Relaxed surfaces of AuPb4 (Ccce)

Miller indices refer to the conventional cell with roughly a = 6.9 Å, b = 12.4 Å, c = 6.9 Å. A slab's termination, or an adsorbate's site, needn't be the most stable one. Unless it was free, the lattice is the bulk crystal's, which may come from another functional.

A (010) slab (6 Au and 24 Pb atoms), relaxed in r2SCAN:
30
Lattice="6.9634 0 0 0 6.8678 0 0 0 29.6588" pbc="T T F"
Pb 5.797 0.592 7.229
Pb 1.167 2.842 7.229
Pb 4.649 4.026 7.229
Pb 2.315 6.276 7.229
Au 3.482 1.717 8.722
Au 0 5.151 8.722
Pb 1.136 0.573 10.2
Pb 5.827 2.861 10.2
Pb 2.345 4.007 10.2
Pb 4.618 6.295 10.2
Pb 2.327 0.578 13.316
Pb 4.636 2.856 13.316
Pb 1.155 4.012 13.316
Pb 5.809 6.29 13.316
Au 0 1.717 14.829
Au 3.482 5.151 14.829
Pb 4.636 0.578 16.343
Pb 2.327 2.856 16.343
Pb 5.809 4.012 16.343
Pb 1.155 6.29 16.343
Pb 5.827 0.573 19.459
Pb 1.136 2.861 19.459
Pb 4.618 4.007 19.459
Pb 2.345 6.295 19.459
Au 3.482 1.717 20.937
Au 0 5.151 20.937
Pb 1.167 0.592 22.43
Pb 5.797 2.842 22.43
Pb 2.315 4.026 22.43
Pb 4.649 6.276 22.43
